Relaxed structures from a DFT study of a free-standing (010) film of 6 cation layers cut from polar orthorhombic (Pca21) HfO2; polar axis c, with 1 × (O replaced by 2 F) on each face per 26 Å² cell

They can include metastable forms, forms that only their symmetry keeps from distorting, and reference structures, such as a clean host or a free molecule. Many lattices were held, and may come from another functional. Learned potentials proposed many of the starting structures, and made any amorphous part.

A film (4 F, 12 Hf and 22 O atoms), relaxed in r2SCAN+rVV10:
38
Lattice="5.0381 0 0 0 5.2247 0 0 0 29.5" pbc="T T F"
F 1.847 4.478 6.996
O 4.571 1.018 7.626
F 2.029 1.947 7.597
Hf 1.146 0.231 8.476
Hf 3.716 2.381 8.706
O 4.99 3.894 9.4
O 2.452 4.007 9.574
O 2.441 1.287 9.926
O 4.951 1.397 10.104
Hf 1.226 2.838 10.913
Hf 3.725 5.052 10.897
O 3.102 3.275 11.866
O 0.548 4.561 11.851
O 3.086 0.673 12.62
O 0.61 1.965 12.668
Hf 1.235 0.19 13.593
Hf 3.761 2.437 13.596
O 5.01 3.86 14.533
O 2.495 3.983 14.537
O 5.01 1.248 14.973
O 2.495 1.37 14.969
Hf 1.236 2.802 15.913
Hf 3.761 5.049 15.91
O 0.612 4.578 16.837
O 3.087 3.285 16.886
O 3.106 0.664 17.64
O 0.551 1.949 17.656
Hf 1.231 0.227 18.593
Hf 3.73 2.441 18.609
O 4.955 4.012 19.402
O 2.446 3.9 19.582
O 2.457 1.396 19.929
O 4.996 1.284 20.109
Hf 3.722 4.996 20.802
Hf 1.154 2.845 21.03
O 4.581 3.634 21.881
F 2.035 4.565 21.909
F 1.882 1.877 22.504

A film (4 F, 12 Hf and 22 O atoms), relaxed in r2SCAN+rVV10:
38
Lattice="5.0381 0 0 0 5.2247 0 0 0 29.4" pbc="T T F"
F 1.837 4.484 6.988
O 4.558 1.023 7.618
F 2.016 1.953 7.588
Hf 1.132 0.236 8.467
Hf 3.702 2.387 8.696
O 4.976 3.899 9.391
O 2.438 4.012 9.567
O 2.427 1.293 9.916
O 4.937 1.403 10.096
Hf 1.213 2.843 10.905
Hf 3.71 5.057 10.889
O 0.531 4.566 11.842
O 3.086 3.284 11.864
O 3.071 0.685 12.607
O 0.595 1.974 12.662
Hf 1.222 0.192 13.581
Hf 3.753 2.443 13.593
O 5.002 3.866 14.544
O 2.484 3.998 14.528
O 5.001 1.235 14.964
O 2.483 1.372 14.957
Hf 1.232 2.791 15.903
Hf 3.738 5.046 15.916
O 3.091 3.281 16.858
O 0.528 4.538 16.906
O 3.047 0.693 17.646
O 0.556 1.942 17.605
Hf 1.218 0.175 18.592
Hf 3.759 2.407 18.604
O 2.485 3.935 19.44
O 4.998 3.819 19.633
O 4.993 1.178 19.879
O 2.49 1.344 20.13
Hf 3.71 4.96 20.83
Hf 1.253 2.811 21.056
O 2.753 3.684 21.959
F 0.272 4.46 21.989
F 0.37 1.772 22.412

A film (4 F, 12 Hf and 22 O atoms), relaxed in r2SCAN+rVV10:
38
Lattice="5.0381 0 0 0 5.2247 0 0 0 29.3" pbc="T T F"
F 2.841 3.448 6.992
F 2.781 0.764 7.399
O 0.219 1.542 7.43
Hf 3.759 2.416 8.335
Hf 1.18 0.266 8.557
O 4.998 3.883 9.258
O 2.462 4.053 9.517
O 2.469 1.411 9.754
O 4.994 1.291 9.948
Hf 1.23 2.821 10.786
Hf 3.727 5.055 10.8
O 0.516 4.533 11.747
O 3.064 3.287 11.788
O 3.037 0.692 12.483
O 0.563 1.946 12.531
Hf 1.214 0.18 13.474
Hf 3.747 2.439 13.488
O 4.998 3.852 14.442
O 2.479 3.997 14.432
O 2.479 1.367 14.846
O 4.998 1.222 14.857
Hf 1.229 2.781 15.801
Hf 3.734 5.039 15.815
O 3.084 3.273 16.757
O 0.52 4.528 16.805
O 3.038 0.686 17.541
O 0.547 1.932 17.501
Hf 1.21 0.166 18.489
Hf 3.752 2.399 18.502
O 2.478 3.928 19.338
O 4.991 3.81 19.531
O 4.986 1.169 19.776
O 2.483 1.336 20.027
Hf 3.703 4.952 20.728
Hf 1.246 2.803 20.954
O 2.745 3.676 21.857
F 0.264 4.451 21.888
F 0.359 1.764 22.308
